Relaxed structures from a DFT study of interstitial H in a stack of monoclinic HfO2(010) between TiN(001) electrodes with 3.7 more O per nm²

They can include metastable forms and reference structures, such as a clean host or a free molecule. Learned potentials proposed many of the starting structures, and made any amorphous part.

A periodic cell (HHf56N60O120Ti60), relaxed in r2SCAN:
297
Lattice="10.59 0 0 3.6134 10.0883 0 -0.6001 1.0899 30.2853" pbc="T T T"
N 8.745 0.342 0.015
Ti 9.102 2.534 -0.001
N 4.669 1.211 0.095
N 11.138 2.06 0.075
N 6.997 2.899 0.075
N 2.915 3.758 0.057
N 9.382 4.554 0.102
N 11.783 6.215 0.075
N 7.649 7.093 0.087
N 3.512 7.975 0.063
N 10.005 8.76 0.13
N 5.897 9.667 0.081
N 5.292 5.437 0.152
Ti 8.769 0.363 2.136
N 6.709 0.788 2.11
N 2.599 1.642 2.11
Ti 11.13 2.067 2.142
N 9.072 2.467 2.075
N 4.954 3.318 2.112
N 11.445 4.151 2.123
N 7.328 5 2.143
N 3.228 5.852 2.117
N 9.701 6.662 2.119
N 5.589 7.541 2.101
N 12.062 8.341 2.106
N 7.957 9.2 2.136
N 3.84 10.045 2.101
Ti 4.659 1.192 2.171
Ti 7.015 2.902 2.161
Ti 2.894 3.76 2.166
Ti 9.39 4.555 2.165
Ti 5.285 5.44 2.188
Ti 11.761 6.224 2.178
Ti 7.642 7.107 2.181
Ti 3.528 7.952 2.168
Ti 10.005 8.773 2.179
Ti 5.898 9.635 2.161
Ti 9.042 2.428 4.091
Ti 2.595 1.644 4.245
Ti 4.965 3.312 4.233
Ti 9.698 6.672 4.25
Ti 5.593 7.538 4.224
Ti 12.064 8.372 4.232
N 8.767 0.364 4.258
Ti 6.722 0.797 4.282
N 4.66 1.216 4.261
N 11.12 2.051 4.28
N 7.019 2.896 4.268
N 2.906 3.741 4.259
Ti 11.434 4.14 4.317
N 9.382 4.559 4.286
Ti 7.34 4.983 4.306
N 5.278 5.423 4.268
Ti 3.22 5.844 4.269
N 11.756 6.258 4.269
N 7.646 7.103 4.259
N 3.533 7.95 4.258
N 10.015 8.783 4.27
Ti 7.968 9.213 4.285
N 5.905 9.628 4.255
Ti 3.842 10.063 4.296
H 9.741 2.948 5.856
Ti 5.291 5.427 6.347
Ti 7.63 7.097 6.343
Ti 8.778 0.301 6.379
N 6.729 0.799 6.411
Ti 4.636 1.24 6.36
N 2.634 1.63 6.423
Ti 0.696 1.966 6.425
Ti 6.963 2.917 6.366
N 4.967 3.328 6.398
Ti 2.943 3.759 6.352
N 11.441 4.166 6.434
Ti 9.367 4.754 6.403
N 7.328 5 6.434
N 3.224 5.862 6.416
Ti 11.769 6.308 6.361
N 9.702 6.71 6.422
N 5.595 7.527 6.391
Ti 3.545 7.972 6.356
N 12.073 8.367 6.422
Ti 10.021 8.745 6.369
N 7.974 9.212 6.42
Ti 5.913 9.607 6.353
N 3.861 10.037 6.425
N 9.061 2.446 6.456
N 8.783 0.385 8.439
N 7.044 2.864 8.437
N 2.928 3.769 8.405
N 7.637 7.1 8.391
N 3.551 7.97 8.427
N 5.931 9.624 8.449
Ti 6.761 0.855 8.54
N 4.66 1.221 8.452
N 0.576 2.073 8.504
N 9.414 4.556 8.479
N 5.274 5.435 8.457
N 11.736 6.312 8.469
N 10.011 8.773 8.486
Ti 2.6 1.579 8.585
Ti 4.861 3.347 8.648
Ti 11.511 4.236 8.55
Ti 7.305 4.912 8.568
Ti 3.272 5.954 8.57
Ti 9.642 6.648 8.595
Ti 7.99 9.251 8.556
Ti 3.83 9.983 8.565
Ti 9.183 2.501 8.74
Ti 5.705 7.512 8.658
Ti 11.982 8.347 8.723
O 4.8 3.276 10.454
O 1.258 4.253 10.538
O 7.301 4.501 10.5
O 3.216 6.382 10.471
O 9.259 6.643 10.478
O 5.81 7.591 10.468
O 8.185 9.333 10.526
O 7.016 0.944 10.57
O 2.393 1.505 10.558
O 9.429 2.28 10.603
O 11.727 8.562 10.62
O 3.609 9.854 10.565
Hf 0.787 2.487 11.442
Hf 6.392 2.732 11.44
Hf 4.199 8.039 11.473
Hf 9.786 8.358 11.458
Hf 12.417 10.467 11.644
Hf 7.111 10.468 11.896
Hf 2.55 5.258 11.998
Hf 8.066 5.622 11.976
O 5.06 1.502 12.555
O 10.268 1.436 12.795
O 4.119 6.54 12.809
O 5.64 9.167 12.786
O 9.54 6.818 12.855
O 10.979 9.274 12.941
O 7.665 1.711 13.011
O 1.13 3.932 13.004
O 6.518 4.102 12.98
O 9.086 4.288 13.037
O 2.967 9.046 12.973
O 2.301 1.59 13.132
O 3.749 4.089 13.098
O 8.336 9.152 13.064
O 12.147 6.513 13.187
O 6.842 6.606 13.189
Hf 5.231 5.392 14.013
Hf 10.545 5.444 14.032
Hf 4.402 10.411 14.035
Hf 9.72 10.521 14.032
Hf 2.563 3.152 14.513
Hf 7.909 3.226 14.456
Hf 7.054 8.187 14.466
Hf 12.325 8.208 14.453
O 0.923 2.018 15.247
O 6.226 2.118 15.16
O 5.38 7.112 15.196
O 10.704 7.119 15.244
O 9.336 4.536 15.547
O 3.17 9.553 15.51
O 5.848 9.577 15.521
O 8.498 9.599 15.534
O 11.128 9.613 15.542
O 1.374 4.542 15.569
O 4.037 4.53 15.568
O 6.689 4.561 15.579
O 3.587 2.038 15.856
O 8.842 2.064 15.856
O 2.719 7.101 15.86
O 8.02 7.119 15.872
Hf 10.537 3.136 16.615
Hf 5.256 3.157 16.62
Hf 4.401 8.171 16.604
Hf 9.705 8.207 16.614
Hf 7.109 10.453 17.04
Hf 12.39 10.468 17.048
Hf 2.645 5.417 17.051
Hf 7.947 5.422 17.061
O 5.192 1.439 17.749
O 10.463 1.439 17.765
O 4.341 6.483 17.761
O 9.636 6.494 17.763
O 1.212 4.028 18.09
O 6.509 4.033 18.101
O 3.015 9.068 18.148
O 5.669 9.074 18.067
O 10.966 9.085 18.082
O 3.861 4.021 18.163
O 9.151 4.029 18.166
O 8.314 9.071 18.157
O 2.544 1.439 18.485
O 7.834 1.45 18.494
O 6.993 6.488 18.496
O 12.291 6.485 18.497
Hf 5.287 5.412 19.205
Hf 10.582 5.416 19.2
Hf 4.449 10.453 19.19
Hf 9.745 10.466 19.203
Hf 2.586 3.148 19.63
Hf 7.883 3.16 19.643
Hf 7.044 8.201 19.628
Hf 12.339 8.198 19.633
O 0.883 2.076 20.335
O 6.174 2.087 20.344
O 5.338 7.127 20.335
O 10.63 7.13 20.334
O 1.365 4.53 20.749
O 4.017 4.542 20.673
O 9.315 4.546 20.682
O 3.181 9.584 20.665
O 5.822 9.581 20.73
O 8.47 9.593 20.667
O 11.119 9.587 20.741
O 6.662 4.541 20.763
O 3.525 2.087 21.081
O 8.846 2.086 21.064
O 2.695 7.12 21.068
O 7.99 7.131 21.07
Hf 10.531 3.146 21.784
Hf 5.221 3.161 21.792
Hf 4.384 8.191 21.773
Hf 9.686 8.198 21.783
Hf 2.626 5.407 22.22
Hf 7.93 5.444 22.228
Hf 7.075 10.457 22.213
Hf 12.385 10.477 22.218
O -0.123 1.46 22.974
O 5.132 1.485 22.969
O 4.312 6.493 22.959
O 9.613 6.513 22.969
O 1.204 4.001 23.287
O 3.833 4.013 23.297
O 6.484 4.037 23.308
O 9.161 4.06 23.318
O 2.995 9.078 23.285
O 5.641 9.053 23.252
O 8.293 9.083 23.261
O 10.958 9.073 23.263
O 7.796 1.51 23.581
O 1.628 6.496 23.588
O 6.95 6.501 23.635
O 2.493 1.407 23.672
Hf 9.769 10.466 24.319
Hf 5.278 5.423 24.368
Hf 10.598 5.405 24.379
Hf 4.422 10.388 24.377
Hf 2.611 3.092 24.805
Hf 7.926 3.205 24.796
Hf 7.099 8.222 24.819
Hf 12.374 8.172 24.802
O 5.485 7.009 25.638
O 10.77 7.105 25.638
O 6.404 1.949 25.68
O 8.579 9.527 25.728
O 1.052 1.815 25.819
O 3.995 4.459 25.768
O 3.246 9.322 25.796
O 11.202 9.69 25.833
O 1.351 4.343 25.887
O 9.363 4.567 25.854
O 5.813 9.515 25.853
O 9.037 2.085 26.031
O 6.69 4.451 26.046
O 2.784 6.793 25.981
O 8.212 7.073 26.02
O 3.652 2.021 26.28
Hf 9.777 8.359 26.825
Hf 5.221 3.138 26.936
Hf 4.259 7.981 26.856
Hf 10.495 3.149 27.191
Hf 7.961 1.047 27.41
Hf 2.541 5.25 27.38
Hf 8.134 5.573 27.363
Hf 5.923 10.882 27.395
O 9.91 1.253 28.225
O 1.725 2.615 28.244
O 11.181 5.064 28.204
O 6.329 2.009 28.267
O 8.713 3.749 28.25
O 4.15 4.281 28.306
O 5.028 9.101 28.33
O 11.09 9.351 28.289
O 6.518 6.035 28.356
O 3.066 6.966 28.361
O 9.111 7.244 28.356
O 7.523 10.339 28.37
Ti 10.936 5.264 30.095
Ti 3.157 11.113 30.128
Ti 6.618 6.107 30.165
Ti 5.022 8.706 30.249
Ti 11.408 9.38 30.238
Ti 7.465 10.279 30.176
Ti 6.138 1.926 30.251
Ti 1.946 2.686 30.253
Ti 4.35 4.354 30.271
Ti 2.68 6.986 30.253
Ti 9.062 7.657 30.261

A periodic cell (HHf56N60O120Ti60), relaxed in r2SCAN:
297
Lattice="10.59 0 0 3.6134 10.0883 0 -0.6001 1.0899 30.2853" pbc="T T T"
N 8.747 0.36 0.039
N 4.67 1.216 0.096
N 11.134 2.065 0.089
N 7.018 2.895 0.098
N 2.921 3.763 0.059
N 9.382 4.549 0.112
N 11.788 6.218 0.076
N 7.65 7.1 0.085
N 3.514 7.975 0.065
N 10.009 8.761 0.132
N 5.907 9.665 0.079
N 5.293 5.444 0.155
N 6.721 0.8 2.12
N 2.606 1.643 2.104
Ti 11.137 2.058 2.143
N 9.084 2.477 2.122
N 4.964 3.318 2.117
N 11.45 4.154 2.128
N 7.329 5.005 2.14
N 3.227 5.851 2.119
N 9.704 6.669 2.111
N 5.592 7.544 2.105
N 12.064 8.351 2.11
N 7.963 9.205 2.138
N 3.844 10.046 2.098
Ti 8.774 0.353 2.155
Ti 4.669 1.204 2.174
Ti 7.016 2.919 2.185
Ti 2.911 3.743 2.171
Ti 9.391 4.572 2.169
Ti 5.283 5.433 2.19
Ti 11.761 6.253 2.181
Ti 7.647 7.102 2.184
Ti 3.528 7.962 2.17
Ti 10.013 8.774 2.183
Ti 5.901 9.645 2.163
N 0.603 1.964 4.2
Ti 4.967 3.316 4.243
N 9.333 4.668 4.21
Ti 5.593 7.536 4.232
Ti 12.065 8.373 4.244
N 8.774 0.384 4.271
Ti 6.714 0.786 4.282
N 4.663 1.218 4.269
Ti 2.616 1.634 4.256
Ti 9.105 2.483 4.263
N 7.036 2.894 4.278
N 2.904 3.746 4.262
Ti 11.429 4.134 4.309
Ti 7.315 4.997 4.298
N 5.277 5.425 4.273
Ti 3.235 5.859 4.282
N 11.755 6.254 4.271
Ti 9.696 6.698 4.253
N 7.643 7.107 4.261
N 3.533 7.949 4.265
N 10.017 8.785 4.277
Ti 7.965 9.21 4.292
N 5.907 9.623 4.257
Ti 3.845 10.03 4.279
H 10.265 3.309 5.317
Ti 7.639 7.087 6.343
Ti 8.772 0.367 6.394
N 6.713 0.788 6.431
Ti 4.656 1.236 6.362
N 2.594 1.639 6.417
Ti 0.54 2.084 6.374
Ti 7.024 2.881 6.378
N 4.967 3.322 6.399
Ti 2.924 3.755 6.359
Ti 9.406 4.544 6.357
N 7.34 4.981 6.429
Ti 5.278 5.423 6.352
N 3.226 5.865 6.423
Ti 11.756 6.29 6.364
N 9.696 6.667 6.416
N 5.595 7.526 6.392
Ti 3.537 7.957 6.359
N 12.067 8.368 6.421
Ti 10.021 8.78 6.371
N 7.964 9.208 6.42
Ti 5.907 9.617 6.354
N 3.851 10.055 6.42
N 9.032 2.425 6.52
N 11.513 4.224 6.505
N 4.645 1.221 8.444
N 2.928 3.764 8.416
N 7.634 7.083 8.382
N 3.546 7.979 8.424
N 5.914 9.627 8.441
N 8.772 0.356 8.456
N 0.569 2.073 8.49
N 7.011 2.861 8.467
N 9.407 4.556 8.468
N 5.281 5.427 8.45
N 11.731 6.312 8.471
N 10.004 8.762 8.481
Ti 7.98 9.252 8.545
Ti 6.744 0.844 8.575
Ti 2.572 1.602 8.557
Ti 11.514 4.247 8.589
Ti 7.298 4.904 8.578
Ti 3.268 5.946 8.561
Ti 9.639 6.619 8.572
Ti 5.706 7.509 8.644
Ti 3.826 9.972 8.58
Ti 9.17 2.487 8.668
Ti 4.865 3.333 8.654
Ti 11.972 8.352 8.723
O 4.8 3.277 10.461
O 1.245 4.258 10.54
O 7.302 4.515 10.496
O 3.218 6.377 10.467
O 9.259 6.65 10.463
O 5.809 7.587 10.456
O 8.174 9.333 10.516
O 6.993 0.913 10.577
O 2.376 1.507 10.55
O 9.416 2.259 10.594
O 11.733 8.555 10.618
O 3.621 9.854 10.561
Hf 0.761 2.479 11.428
Hf 6.405 2.735 11.428
Hf 9.787 8.366 11.443
Hf 4.203 8.031 11.47
Hf 12.422 10.47 11.634
Hf 7.108 10.477 11.884
Hf 2.555 5.254 11.999
Hf 8.074 5.631 11.972
O 5.065 1.504 12.542
O 10.268 1.434 12.796
O 4.126 6.534 12.804
O 9.551 6.82 12.841
O 5.641 9.164 12.778
O 10.979 9.272 12.938
O 7.666 1.711 13.002
O 1.13 3.927 12.998
O 6.519 4.099 12.972
O 9.087 4.291 13.031
O 2.969 9.044 12.966
O 2.308 1.581 13.139
O 3.752 4.086 13.1
O 8.334 9.155 13.056
O 12.155 6.508 13.188
O 6.848 6.605 13.188
Hf 5.236 5.388 14.012
Hf 10.549 5.443 14.027
Hf 4.406 10.406 14.032
Hf 9.718 10.521 14.021
Hf 7.91 3.225 14.45
Hf 12.324 8.21 14.447
Hf 2.562 3.148 14.51
Hf 7.055 8.19 14.46
O 0.921 2.016 15.245
O 6.224 2.119 15.152
O 5.381 7.113 15.19
O 10.704 7.12 15.237
O 9.337 4.536 15.542
O 3.17 9.552 15.506
O 5.848 9.577 15.518
O 8.498 9.6 15.528
O 11.128 9.614 15.539
O 1.374 4.541 15.565
O 4.039 4.53 15.568
O 6.692 4.56 15.575
O 3.586 2.039 15.858
O 8.84 2.064 15.853
O 2.717 7.101 15.858
O 8.019 7.12 15.868
Hf 10.537 3.136 16.611
Hf 5.257 3.155 16.616
Hf 4.402 8.169 16.6
Hf 9.707 8.207 16.608
Hf 2.646 5.416 17.047
Hf 7.11 10.451 17.037
Hf 12.39 10.467 17.045
Hf 7.948 5.422 17.057
O 5.195 1.437 17.745
O 10.464 1.438 17.762
O 4.343 6.482 17.757
O 9.639 6.493 17.758
O 1.213 4.027 18.088
O 6.511 4.033 18.097
O 3.016 9.067 18.146
O 5.669 9.073 18.065
O 10.967 9.084 18.079
O 3.862 4.02 18.162
O 9.152 4.029 18.164
O 8.315 9.07 18.155
O 2.546 1.437 18.485
O 7.836 1.449 18.494
O 6.995 6.486 18.495
O 12.293 6.483 18.497
Hf 5.288 5.412 19.202
Hf 10.583 5.416 19.197
Hf 4.449 10.453 19.187
Hf 9.746 10.465 19.2
Hf 2.587 3.148 19.627
Hf 7.883 3.16 19.64
Hf 7.045 8.201 19.626
Hf 12.339 8.197 19.631
O 0.883 2.076 20.334
O 6.173 2.087 20.342
O 5.338 7.126 20.332
O 10.63 7.13 20.331
O 1.366 4.529 20.748
O 4.017 4.543 20.672
O 9.316 4.546 20.681
O 3.181 9.584 20.664
O 5.822 9.58 20.729
O 8.471 9.593 20.666
O 11.12 9.586 20.74
O 6.663 4.54 20.762
O 3.525 2.088 21.082
O 8.845 2.087 21.066
O 2.694 7.12 21.069
O 7.989 7.131 21.071
Hf 10.532 3.146 21.782
Hf 5.222 3.162 21.79
Hf 4.385 8.191 21.77
Hf 9.686 8.197 21.781
Hf 2.626 5.406 22.219
Hf 7.931 5.443 22.228
Hf 7.076 10.458 22.211
Hf 12.386 10.477 22.217
O -0.121 1.46 22.974
O 5.134 1.485 22.968
O 4.313 6.493 22.959
O 9.615 6.512 22.97
O 1.204 4 23.288
O 3.834 4.013 23.298
O 6.485 4.037 23.309
O 9.162 4.061 23.322
O 2.996 9.077 23.285
O 5.642 9.053 23.252
O 8.294 9.083 23.26
O 10.958 9.073 23.263
O 7.799 1.509 23.584
O 1.628 6.494 23.59
O 6.952 6.5 23.637
O 2.495 1.406 23.674
Hf 9.77 10.467 24.318
Hf 5.277 5.423 24.368
Hf 10.598 5.404 24.38
Hf 4.423 10.388 24.377
Hf 2.614 3.092 24.805
Hf 7.926 3.206 24.797
Hf 7.098 8.224 24.816
Hf 12.374 8.171 24.801
O 5.486 7.008 25.64
O 10.769 7.105 25.64
O 6.407 1.947 25.684
O 8.581 9.527 25.728
O 1.052 1.815 25.823
O 3.998 4.458 25.77
O 3.246 9.322 25.796
O 11.203 9.688 25.833
O 1.353 4.341 25.89
O 9.364 4.568 25.861
O 5.814 9.514 25.853
O 9.038 2.09 26.036
O 2.784 6.792 25.983
O 8.21 7.077 26.023
O 6.693 4.45 26.05
O 3.654 2.021 26.283
Hf 9.78 8.361 26.827
Hf 5.222 3.137 26.942
Hf 4.259 7.982 26.856
Hf 10.502 3.145 27.192
Hf 7.96 1.044 27.407
Hf 2.543 5.249 27.384
Hf 8.13 5.582 27.359
Hf 5.928 10.877 27.396
O 9.9 1.262 28.234
O 1.726 2.61 28.249
O 11.184 5.055 28.21
O 6.338 2.014 28.274
O 8.711 3.755 28.267
O 4.155 4.283 28.308
O 5.029 9.101 28.33
O 11.09 9.353 28.292
O 6.522 6.03 28.366
O 3.067 6.967 28.362
O 9.115 7.241 28.36
O 7.53 10.341 28.372
Ti 10.947 5.267 30.109
Ti 3.157 11.121 30.148
Ti 1.971 2.677 30.248
Ti 8.499 3.635 30.244
Ti 6.625 6.113 30.178
Ti 11.412 9.378 30.246
Ti 7.464 10.279 30.179
Ti 6.143 1.929 30.267
Ti 4.347 4.366 30.28
Ti 2.683 6.994 30.253
Ti 9.065 7.679 30.258
Ti 5.027 8.707 30.252

A periodic cell (HHf56N60O120Ti60), relaxed in r2SCAN:
297
Lattice="10.59 0 0 3.6134 10.0883 0 -0.6001 1.0899 30.2853" pbc="T T T"
N 8.75 0.359 0.041
N 4.673 1.213 0.089
N 11.135 2.071 0.091
N 7.017 2.898 0.096
N 2.926 3.76 0.058
N 9.391 4.549 0.119
N 11.792 6.221 0.076
N 7.652 7.097 0.089
N 3.516 7.974 0.065
N 10.009 8.762 0.128
N 5.904 9.666 0.083
N 5.295 5.445 0.157
N 6.72 0.797 2.118
N 2.604 1.639 2.105
N 9.085 2.475 2.117
N 4.971 3.312 2.11
N 11.458 4.159 2.127
N 7.336 4.999 2.146
N 3.228 5.85 2.13
N 9.703 6.668 2.113
N 5.591 7.541 2.108
N 12.064 8.357 2.106
N 7.962 9.203 2.139
N 3.843 10.053 2.103
Ti 8.775 0.368 2.154
Ti 4.663 1.203 2.172
Ti 11.138 2.055 2.155
Ti 7.032 2.912 2.18
Ti 2.91 3.741 2.158
Ti 9.392 4.573 2.183
Ti 5.295 5.425 2.197
Ti 11.762 6.249 2.173
Ti 7.643 7.101 2.186
Ti 3.531 7.978 2.173
Ti 10.01 8.766 2.182
Ti 5.9 9.64 2.164
Ti 4.988 3.304 4.241
N 2.976 3.642 4.192
N 11.705 6.356 4.213
Ti 5.6 7.545 4.239
Ti 12.063 8.395 4.239
N 8.774 0.382 4.271
Ti 6.721 0.793 4.275
N 4.664 1.21 4.265
Ti 2.601 1.615 4.251
N 11.141 2.07 4.272
Ti 9.081 2.464 4.252
N 7.033 2.895 4.276
Ti 11.481 4.174 4.313
N 9.405 4.57 4.276
Ti 7.336 4.987 4.303
N 5.275 5.425 4.276
Ti 3.211 5.836 4.293
Ti 9.681 6.682 4.256
N 7.642 7.1 4.266
N 3.531 7.944 4.269
N 10.012 8.786 4.274
Ti 7.963 9.207 4.293
N 5.902 9.624 4.262
Ti 3.844 10.055 4.285
H 2.056 5.003 5.316
Ti 2.911 3.769 6.344
Ti 7.638 7.086 6.347
Ti 8.775 0.375 6.386
N 6.716 0.791 6.426
Ti 4.653 1.238 6.359
N 2.602 1.645 6.416
Ti 0.545 2.064 6.39
N 9.086 2.469 6.436
Ti 7.03 2.882 6.371
N 4.963 3.321 6.396
Ti 9.394 4.557 6.371
N 7.336 4.981 6.433
Ti 5.285 5.42 6.356
Ti 11.757 6.275 6.356
N 9.703 6.672 6.418
N 5.598 7.529 6.395
Ti 3.535 7.971 6.37
N 12.065 8.365 6.419
Ti 10.024 8.774 6.369
N 7.965 9.208 6.42
Ti 5.906 9.614 6.358
N 3.85 10.053 6.425
N 11.396 4.126 6.503
N 3.279 5.915 6.5
N 8.772 0.368 8.449
N 4.648 1.22 8.442
N 2.923 3.756 8.401
N 7.635 7.083 8.384
N 3.546 7.986 8.433
N 5.917 9.63 8.443
N 0.566 2.067 8.506
N 7.024 2.858 8.454
N 9.403 4.549 8.484
N 5.284 5.425 8.46
N 11.725 6.308 8.46
N 10.005 8.764 8.479
Ti 7.986 9.255 8.545
Ti 6.749 0.846 8.568
Ti 2.576 1.595 8.561
Ti 4.86 3.335 8.646
Ti 11.499 4.233 8.585
Ti 7.302 4.901 8.582
Ti 3.269 5.943 8.571
Ti 9.639 6.62 8.572
Ti 5.708 7.509 8.648
Ti 3.825 9.982 8.584
Ti 9.169 2.486 8.683
Ti 11.973 8.351 8.718
O 4.796 3.272 10.453
O 1.248 4.257 10.538
O 7.295 4.51 10.499
O 3.21 6.386 10.474
O 9.261 6.646 10.466
O 5.807 7.591 10.461
O 8.176 9.333 10.518
O 6.994 0.922 10.575
O 2.381 1.508 10.551
O 9.41 2.264 10.595
O 11.729 8.562 10.614
O 3.618 9.863 10.565
Hf 0.761 2.478 11.425
Hf 6.395 2.733 11.432
Hf 9.784 8.363 11.444
Hf 4.198 8.034 11.47
Hf 12.415 10.472 11.637
Hf 7.106 10.473 11.886
Hf 2.551 5.255 12.001
Hf 8.071 5.629 11.972
O 5.059 1.503 12.546
O 10.265 1.437 12.795
O 4.121 6.537 12.807
O 9.544 6.82 12.846
O 5.638 9.165 12.781
O 10.976 9.272 12.938
O 7.662 1.71 13.005
O 1.128 3.928 12.998
O 6.517 4.098 12.975
O 9.084 4.29 13.032
O 2.965 9.046 12.967
O 2.305 1.582 13.137
O 3.75 4.086 13.099
O 8.332 9.154 13.057
O 12.151 6.509 13.189
O 6.845 6.604 13.187
Hf 5.232 5.389 14.012
Hf 10.546 5.442 14.027
Hf 4.402 10.408 14.031
Hf 9.716 10.52 14.024
Hf 12.322 8.209 14.448
Hf 2.56 3.147 14.509
Hf 7.908 3.225 14.451
Hf 7.053 8.189 14.46
O 0.92 2.016 15.245
O 6.223 2.118 15.154
O 5.379 7.112 15.192
O 10.702 7.119 15.239
O 9.335 4.535 15.543
O 3.168 9.552 15.507
O 5.845 9.576 15.519
O 8.496 9.599 15.53
O 11.125 9.613 15.54
O 1.372 4.54 15.566
O 4.037 4.529 15.567
O 6.689 4.56 15.576
O 3.584 2.039 15.858
O 8.839 2.064 15.854
O 2.716 7.101 15.859
O 8.017 7.12 15.869
Hf 10.535 3.136 16.611
Hf 5.255 3.155 16.616
Hf 4.4 8.169 16.6
Hf 9.704 8.207 16.609
Hf 2.644 5.416 17.047
Hf 7.108 10.451 17.037
Hf 12.388 10.467 17.045
Hf 7.946 5.422 17.057
O 5.192 1.437 17.746
O 10.462 1.438 17.762
O 4.341 6.482 17.757
O 9.637 6.493 17.759
O 1.211 4.027 18.088
O 6.508 4.033 18.098
O 3.014 9.067 18.146
O 5.667 9.072 18.065
O 10.965 9.084 18.08
O 3.86 4.02 18.162
O 9.15 4.029 18.164
O 8.313 9.07 18.155
O 2.544 1.438 18.485
O 7.834 1.449 18.494
O 6.993 6.486 18.495
O 12.291 6.483 18.497
Hf 5.286 5.411 19.202
Hf 10.581 5.415 19.197
Hf 4.448 10.453 19.187
Hf 9.744 10.465 19.2
Hf 2.585 3.148 19.628
Hf 7.881 3.16 19.641
Hf 7.043 8.201 19.626
Hf 12.338 8.197 19.631
O 0.881 2.076 20.334
O 6.172 2.087 20.342
O 5.336 7.126 20.333
O 10.628 7.13 20.332
O 1.364 4.529 20.748
O 4.015 4.543 20.672
O 9.315 4.545 20.681
O 3.18 9.583 20.664
O 5.821 9.58 20.73
O 8.469 9.592 20.666
O 11.118 9.586 20.74
O 6.662 4.54 20.763
O 3.523 2.087 21.082
O 8.844 2.086 21.065
O 2.693 7.12 21.069
O 7.988 7.13 21.071
Hf 10.53 3.146 21.783
Hf 5.221 3.161 21.791
Hf 4.383 8.19 21.771
Hf 9.685 8.197 21.781
Hf 2.625 5.405 22.22
Hf 7.929 5.443 22.229
Hf 7.074 10.457 22.212
Hf 12.385 10.476 22.217
O -0.122 1.459 22.973
O 5.133 1.484 22.967
O 4.312 6.492 22.959
O 9.614 6.512 22.97
O 1.203 4 23.288
O 3.832 4.013 23.297
O 6.483 4.037 23.309
O 9.161 4.06 23.321
O 2.995 9.077 23.286
O 5.641 9.052 23.253
O 8.292 9.083 23.261
O 10.958 9.072 23.263
O 7.798 1.508 23.583
O 1.627 6.494 23.589
O 6.951 6.5 23.638
O 2.494 1.405 23.675
Hf 9.769 10.465 24.318
Hf 5.276 5.423 24.369
Hf 10.598 5.404 24.381
Hf 4.421 10.388 24.378
Hf 2.613 3.091 24.806
Hf 7.926 3.205 24.797
Hf 7.098 8.224 24.817
Hf 12.373 8.171 24.802
O 5.487 7.007 25.642
O 10.769 7.105 25.641
O 6.403 1.948 25.679
O 8.58 9.527 25.728
O 1.051 1.815 25.822
O 3.998 4.455 25.769
O 3.244 9.323 25.798
O 11.201 9.687 25.832
O 1.354 4.342 25.889
O 9.364 4.567 25.86
O 5.811 9.514 25.854
O 9.037 2.09 26.036
O 2.788 6.791 25.979
O 8.211 7.077 26.022
O 6.692 4.449 26.051
O 3.652 2.019 26.284
Hf 9.779 8.36 26.828
Hf 5.224 3.132 26.941
Hf 4.259 7.983 26.856
Hf 10.501 3.145 27.193
Hf 7.964 1.043 27.409
Hf 2.545 5.249 27.381
Hf 8.127 5.579 27.357
Hf 5.926 10.879 27.398
O 9.901 1.264 28.235
O 1.724 2.611 28.249
O 11.19 5.058 28.209
O 6.343 2.014 28.272
O 8.716 3.761 28.268
O 4.158 4.283 28.306
O 5.03 9.099 28.332
O 11.093 9.351 28.291
O 6.523 6.031 28.369
O 3.066 6.967 28.36
O 9.117 7.237 28.36
O 7.527 10.337 28.37
Ti 10.945 5.266 30.103
Ti 6.628 6.11 30.181
Ti 11.413 9.38 30.243
Ti 7.467 10.281 30.177
Ti 3.157 11.126 30.153
Ti 6.142 1.925 30.271
Ti 1.967 2.678 30.252
Ti 8.508 3.639 30.255
Ti 4.356 4.358 30.271
Ti 2.692 6.999 30.252
Ti 9.063 7.675 30.26
Ti 5.027 8.707 30.251
